Relaxed structures from a DFT study of the aqueous cleavage of the Si-Si bond of SiH2-Si on an edge of a ten-atom cage cut from silicon and capped with H, as on a (100) face (a cluster model of silicon) by water; 3 further explicit waters

They can include metastable forms and fragments. Learned potentials proposed many of the starting structures.

The reactants' complex (24 H, 4 O and 10 Si atoms, singlet), relaxed in B3LYP-D4 in a continuum of water:
38
pbc="F F F"
Si 1.454 -1.309 -3.245
Si 1.558 0.282 -1.522
Si -0.581 1.19 -1.193
Si -2.086 -0.505 -0.588
Si -2.179 -2.094 -2.314
Si -0.048 -3.016 -2.662
Si 0.683 -4.048 -0.684
Si 0.785 -2.466 1.048
Si 2.292 -0.771 0.442
Si -1.353 -1.554 1.379
O -0.72 4.782 1.215
O 0.524 1.794 3.27
O 1.725 3.541 1.528
O -1.967 2.702 2.528
H 1.01 -0.657 -4.509
H 2.806 -1.889 -3.482
H 2.512 1.368 -1.896
H -1.043 1.838 -2.453
H -0.534 2.23 -0.134
H -3.441 0.081 -0.369
H -3.143 -3.173 -1.958
H -2.659 -1.448 -3.568
H -0.112 -4.025 -3.76
H 2.028 -4.65 -0.898
H -0.254 -5.144 -0.311
H 1.249 -3.126 2.303
H 3.641 -1.363 0.217
H 2.409 0.224 1.543
H -2.304 -2.637 1.755
H -1.314 -0.572 2.497
H 0.198 4.419 1.285
H -0.708 5.604 1.727
H -1.612 3.476 2.024
H 0.637 0.858 3.05
H 1.377 2.837 2.133
H 1.973 3.074 0.715
H -2.391 2.141 1.86
H -0.411 2.007 3.026

The products' complex (24 H, 4 O and 10 Si atoms, singlet), relaxed in B3LYP-D4 in a continuum of water:
38
pbc="F F F"
Si 2.928 0.964 0.786
Si 2.364 -1.245 0.225
Si 0.282 -1.234 -0.858
Si -1.415 -0.304 0.467
Si -0.769 1.82 1.228
Si 1.332 1.829 2.275
Si 1.363 0.556 4.247
Si 0.991 -1.733 3.869
Si 2.383 -2.563 2.168
Si -3.423 -0.169 -0.754
O -1.951 -1.143 -4.074
O -0.096 0.772 -4.69
O -3.161 0.407 -2.291
O -1.403 2.451 -2.95
H 2.975 1.8 -0.447
H 4.278 1.001 1.414
H 3.388 -1.79 -0.715
H -0.094 -2.615 -1.272
H 0.417 -0.41 -2.089
H -1.636 -1.179 1.652
H -0.698 2.737 0.055
H -1.808 2.358 2.152
H 1.687 3.237 2.622
H 2.706 0.709 4.873
H 0.354 1.079 5.211
H 1.263 -2.484 5.128
H 3.778 -2.59 2.691
H 1.997 -3.964 1.84
H -4.364 0.784 -0.111
H -4.069 -1.51 -0.814
H -2.489 -1.328 -4.859
H 0.755 0.51 -4.306
H -0.47 1.431 -4.053
H -0.433 -1.954 3.508
H -2.749 -0.215 -2.961
H -2.063 1.794 -2.628
H -1.246 -0.515 -4.379
H -0.902 2.707 -2.161

An intermediate (24 H, 4 O and 10 Si atoms, singlet), relaxed in B3LYP-D4 in a continuum of water:
38
pbc="F F F"
Si 0.071 2.242 -3.212
Si 0.956 0.189 -2.504
Si -0.864 -1.246 -2.15
Si -2.59 -0.393 -0.796
Si -2.851 1.95 -0.742
Si -1.009 3.257 -1.395
Si 0.474 3.423 0.417
Si 0.826 1.241 1.205
Si 2.203 0.452 -0.532
Si -2.542 -1.372 1.336
O 2.701 -0.989 3.345
O 1.544 -3.746 0.374
O -1.111 -1.101 2.158
O 0.873 -2.659 2.61
H -0.871 2.041 -4.352
H 1.164 3.132 -3.7
H 1.767 -0.405 -3.611
H -1.462 -1.611 -3.467
H -0.397 -2.527 -1.537
H -3.866 -0.927 -1.372
H -4.003 2.267 -1.638
H -3.272 2.336 0.636
H -1.548 4.584 -1.822
H 1.663 4.217 -0.034
H -0.205 4.284 1.435
H 1.927 1.504 2.232
H 2.758 -0.902 -0.219
H 3.4 1.276 -0.903
H -2.681 -2.847 1.219
H -3.68 -0.869 2.154
H 2.474 -0.104 2.999
H 3.569 -1.191 2.96
H 1.048 -3.351 -0.364
H 1.319 -4.691 0.349
H -0.579 -0.269 1.873
H 0.038 -2.09 2.439
H 1.619 -2.014 2.885
H 1.135 -3.092 1.721

An intermediate (24 H, 4 O and 10 Si atoms, singlet), relaxed in B3LYP-D4 in a continuum of water:
38
pbc="F F F"
Si 2.399 -1.046 -3.659
Si 0.169 -1.416 -3.024
Si 0.11 -2.917 -1.224
Si 1.189 -1.909 0.606
Si 3.441 -1.901 -0.064
Si 3.648 -0.342 -1.802
Si 2.734 1.662 -0.997
Si 0.462 1.47 -0.43
Si -0.71 0.629 -2.284
Si 0.011 0.185 1.493
O -2.678 0.736 4.193
O -3.254 2.012 0.911
O -1.031 1.517 2.285
O -4.652 0.985 2.704
H 2.983 -2.303 -4.211
H 2.465 -0.023 -4.743
H -0.607 -1.901 -4.205
H 0.676 -4.227 -1.671
H -1.329 -3.182 -0.915
H 1.137 -2.983 1.667
H 3.981 -3.22 -0.514
H 4.339 -1.45 1.044
H 5.067 -0.117 -2.213
H 2.867 2.734 -2.028
H 3.514 2.116 0.191
H -0.023 2.879 -0.265
H -2.148 0.462 -1.916
H -0.667 1.626 -3.394
H 0.994 0.195 2.617
H -1.203 -0.683 1.547
H -1.973 1.015 3.527
H -2.479 -0.184 4.427
H -4.151 1.431 1.883
H -3.218 1.483 0.097
H -0.542 2.323 2.517
H -2.367 1.877 1.365
H -5.281 1.632 3.069
H -3.871 0.835 3.416

A reactant or product on its own (18 H, 1 O and 10 Si atoms, singlet), relaxed in B3LYP-D4 in a continuum of water:
29
pbc="F F F"
O 2.494 3.426 -2.412
Si 0.833 3.299 -2.517
Si 0.065 1.503 -1.211
Si 1.052 -0.479 -1.991
Si 0.741 -2.312 -0.557
Si -1.515 -2.939 -0.386
Si -2.842 -1.264 0.586
Si -1.92 -0.532 2.618
Si 0.344 0.062 2.428
Si 0.664 1.913 1.021
Si 1.554 -1.759 1.574
H 2.896 3.467 -1.53
H 0.185 4.57 -2.089
H 0.566 3.097 -3.962
H -1.416 1.409 -1.319
H 0.529 -0.792 -3.35
H 2.517 -0.234 -2.117
H 1.512 -3.471 -1.097
H -2.049 -3.296 -1.73
H -1.597 -4.155 0.472
H -2.961 -0.116 -0.35
H -4.212 -1.798 0.831
H -2.705 0.618 3.149
H -2.026 -1.645 3.603
H 0.855 0.405 3.789
H -0.096 3.088 1.532
H 2.111 2.272 1.041
H 1.421 -2.929 2.487
H 3 -1.408 1.488
